Relaxed crystal structures

LiFeMoO4Cl (P21/m), relaxed in HSE06:
{"group": "P2_1/m", "cell": {"a": 5.073, "b": 6.864, "c": 7.099, "beta": 91.97}, "sites": [["Li", "2a", 0, 0, 0], ["Fe", "2e", 0.3231, 0.25, 0.2502], ["Mo", "2e", 0.5003, 0.25, 0.7627], ["O", "2e", 0.2488, 0.25, 0.9284], ["O", "2e", 0.3577, 0.25, 0.539], ["O", "4f", 0.3013, 0.5395, 0.2053], ["Cl", "2e", 0.8166, 0.25, 0.2267]]}

Ba3Mo2O5Cl2 (I4/mmm), relaxed in HSE06:
{"group": "I4/mmm", "cell": {"a": 4.226, "c": 23.92}, "sites": [["Ba", "2b", 0, 0, 0.5], ["Ba", "4e", 0, 0, 0.3448], ["Mo", "4e", 0, 0, 0.0827], ["O", "2a", 0, 0, 0], ["O", "8g", 0, 0.5, 0.0871], ["Cl", "4e", 0, 0, 0.1983]]}

WMoO6 (I212121), relaxed in HSE06:
{"group": "I2_12_12_1", "cell": {"a": 7.134, "b": 7.115, "c": 10.534}, "sites": [["Mo", "4a", 0.0471, 0, 0.25], ["W", "4b", 0.25, 0.7029, 0], ["O", "4c", 0, 0.25, 0.201], ["O", "4c", 0, 0.25, 0.5513], ["O", "8d", 0.1964, 0.0695, 0.3723], ["O", "8d", 0.8197, 0.0508, 0.3773]]}

WMoO6 (P212121), relaxed in HSE06:
{"group": "P2_12_12_1", "cell": {"a": 7.14, "b": 7.364, "c": 10.258}, "sites": [["Mo", "4a", 0.0385, 0.0335, 0.2402], ["W", "4a", 0.2405, 0.7109, -0.0012], ["O", "4a", 0.0053, 0.2529, 0.1873], ["O", "4a", 0.0061, 0.2465, 0.5554], ["O", "4a", 0.1946, 0.0768, 0.3691], ["O", "4a", 0.6839, 0.5694, 0.8775], ["O", "4a", 0.8236, 0.0617, 0.3728], ["O", "4a", 0.3153, 0.5592, 0.8761]]}

Ra2LaMoO6 (C2/m), relaxed in HSE06:
{"group": "C2/m", "cell": {"a": 10.559, "b": 6.165, "c": 6.179, "beta": 125.68}, "sites": [["Ra", "4i", 0.2492, 0, 0.7461], ["La", "2a", 0, 0, 0], ["Mo", "2d", 0, 0.5, 0.5], ["O", "4i", 0.2799, 0, 0.2459], ["O", "8j", 0.0182, 0.2695, 0.2885]]}

Ra2LaNbO6 (C2/m), no spin, relaxed in HSE06:
{"group": "C2/m", "cell": {"a": 10.663, "b": 6.156, "c": 6.191, "beta": 125.3}, "sites": [["Ra", "4i", 0.2492, 0, 0.7471], ["La", "2a", 0, 0, 0], ["Nb", "2d", 0, 0.5, 0.5], ["O", "4i", 0.2728, 0, 0.229], ["O", "8j", 0.0231, 0.2711, 0.2967]]}

CsRaLaMoO6 (F-43m), relaxed in HSE06:
{"group": "F-43m", "cell": {"a": 8.671}, "sites": [["Cs", "4c", 0.25, 0.25, 0.25], ["Ra", "4d", 0.75, 0.75, 0.75], ["La", "4b", 0.5, 0.5, 0.5], ["Mo", "4a", 0, 0, 0], ["O", "24f", 0.2215, 0, 0]]}

Ra2PbMoO6 (C2/m), relaxed in HSE06:
{"group": "C2/m", "cell": {"a": 10.603, "b": 6.111, "c": 6.226, "beta": 125.07}, "sites": [["Ra", "4i", 0.248, 0, 0.7434], ["Pb", "2a", 0, 0, 0], ["Mo", "2d", 0, 0.5, 0.5], ["O", "4i", 0.2847, 0, 0.2233], ["O", "8j", 0.0342, 0.2788, 0.3208]]}

Ra4ThMo2O12 (R-3m), relaxed in r2SCAN:
{"group": "R-3m", "cell": {"a": 6.009, "c": 28.997}, "sites": [["Ra", "6c", 0, 0, 0.1338], ["Ra", "6c", 0, 0, 0.2883], ["Th", "3a", 0, 0, 0], ["Mo", "6c", 0, 0, 0.4248], ["O", "18h", 0.1801, 0.3602, 0.0455], ["O", "18h", 0.4878, 0.9756, 0.1209]]}

Ra4BaThMo2O12 (P-1), relaxed in HSE06:
{"group": "P-1", "cell": {"a": 6.1, "b": 6.13, "c": 10.731, "alpha": 75.14, "beta": 75.14, "gamma": 61.48}, "sites": [["Ra", "2i", 0.1268, 0.133, 0.6195], ["Ra", "2i", 0.3891, 0.3775, 0.864], ["Ba", "1a", 0, 0, 0], ["Th", "1h", 0.5, 0.5, 0.5], ["Mo", "2i", 0.2446, 0.2474, 0.2499], ["O", "2i", 0.0523, 0.1722, 0.1784], ["O", "2i", 0.1013, 0.6165, 0.609], ["O", "2i", 0.1469, 0.5833, 0.1543], ["O", "2i", 0.3702, 0.8769, 0.362], ["O", "2i", 0.3987, 0.321, 0.3647], ["O", "2i", 0.4539, 0.8759, 0.8749]]}

Ra4BaThNb2O12 (C2/m), no spin, relaxed in HSE06:
{"group": "C2/m", "cell": {"a": 10.665, "b": 6.16, "c": 11.028, "beta": 109.37}, "sites": [["Ra", "4i", 0.1243, 0, 0.3782], ["Ra", "4i", 0.3789, 0, 0.1418], ["Ba", "2a", 0, 0, 0], ["Th", "2d", 0, 0.5, 0.5], ["Nb", "4i", 0.2561, 0, 0.75], ["O", "4i", 0.1759, 0, 0.8811], ["O", "4i", 0.345, 0, 0.6009], ["O", "8j", 0.1203, 0.2749, 0.1728], ["O", "8j", 0.1219, 0.2348, 0.6413]]}

Ra4AcThMo2O12 (P2/m), relaxed in HSE06:
{"group": "P2/m", "cell": {"a": 6.148, "b": 8.764, "c": 6.162, "beta": 90}, "sites": [["Ra", "2i", 0, 0.2556, 0], ["Ra", "2l", 0.5, 0.2597, 0.5], ["Ac", "1c", 0, 0, 0.5], ["Th", "1e", 0.5, 0.5, 0], ["Mo", "1d", 0.5, 0, 0], ["Mo", "1f", 0, 0.5, 0.5], ["O", "2j", 0.5, 0.2345, 0], ["O", "2k", 0, 0.2745, 0.5], ["O", "2m", 0.2325, 0, 0.1834], ["O", "2m", 0.3261, 0, 0.746], ["O", "2n", 0.2337, 0.5, 0.7491], ["O", "2n", 0.2439, 0.5, 0.2754]]}

Ra4AcThMo2O12 (Cc), relaxed in HSE06:
{"group": "Cc", "cell": {"a": 6.147, "b": 10.947, "c": 20.29, "beta": 90.52}, "sites": [["Ra", "4a", 0, 0.002, 0], ["Ra", "4a", 0.0084, 0.34, 0.6359], ["Ra", "4a", 0.015, 0.3381, 0.8417], ["Ra", "4a", 0.0241, 0.3256, 0.2402], ["Ac", "4a", 0.4977, 0.1728, 0.9291], ["Th", "4a", 0.4944, 0.171, 0.5564], ["Mo", "4a", 0.0076, 0.0032, 0.802], ["Mo", "4a", 0.012, 0.0048, 0.6798], ["O", "4a", 0.0142, 0.1479, 0.118], ["O", "4a", 0.1467, 0.2401, 0.9681], ["O", "4a", 0.1665, 0.2265, 0.5196], ["O", "4a", 0.2046, 0.0959, 0.2401], ["O", "4a", 0.2534, 0.0655, 0.8421], ["O", "4a", 0.2607, 0.0771, 0.6363], ["O", "4a", 0.2712, 0.4283, 0.7389], ["O", "4a", 0.2808, 0.4276, 0.3547], ["O", "4a", 0.2879, 0.4156, 0.1218], ["O", "4a", 0.4565, 0.0039, 0.002], ["O", "4a", 0.4865, 0.3451, 0.2429], ["O", "4a", 0.4902, 0.3547, 0.8549]]}

Ra4AcThMo2O12 (Pm), relaxed in HSE06:
{"group": "Pm", "cell": {"a": 6.288, "b": 20.229, "c": 6.287, "beta": 121.38}, "sites": [["Ra", "2c", 0.002, 0.2612, 0.998], ["Ra", "2c", 0.6721, 0.3999, 0.3364], ["Ra", "2c", 0.3635, 0.1067, 0.6695], ["Ra", "1a", 0.7148, 0, 0.3503], ["Ra", "1b", 0.3465, 0.5, 0.6817], ["Ac", "2c", 0.6744, 0.1894, 0.3246], ["Th", "2c", 0.3209, 0.3154, 0.659], ["Mo", "2c", 0.0205, 0.062, 0.0036], ["Mo", "2c", 0.0053, 0.439, 0.004], ["O", "2c", 0.1625, 0.3794, 0.8488], ["O", "2c", 0.3798, 0.2299, 0.9156], ["O", "2c", 0.9281, 0.2823, 0.3987], ["O", "1a", 0.1154, 0, 0.2994], ["O", "1b", 0.2993, 0.5, 0.103], ["O", "2c", 0.3327, 0.0971, 0.173], ["O", "2c", 0.1893, 0.3905, 0.319], ["O", "1b", 0.8434, 0.5, 0.6917], ["O", "1a", 0.7094, 0, 0.8434], ["O", "2c", 0.8599, 0.1148, 0.7072], ["O", "2c", 0.7002, 0.3803, 0.8564], ["O", "2c", 0.4348, 0.2433, 0.4653], ["O", "1a", 0.1269, 0, 0.8161], ["O", "1b", 0.8401, 0.5, 0.1469], ["O", "2c", 0.8628, 0.1167, 0.1357]]}
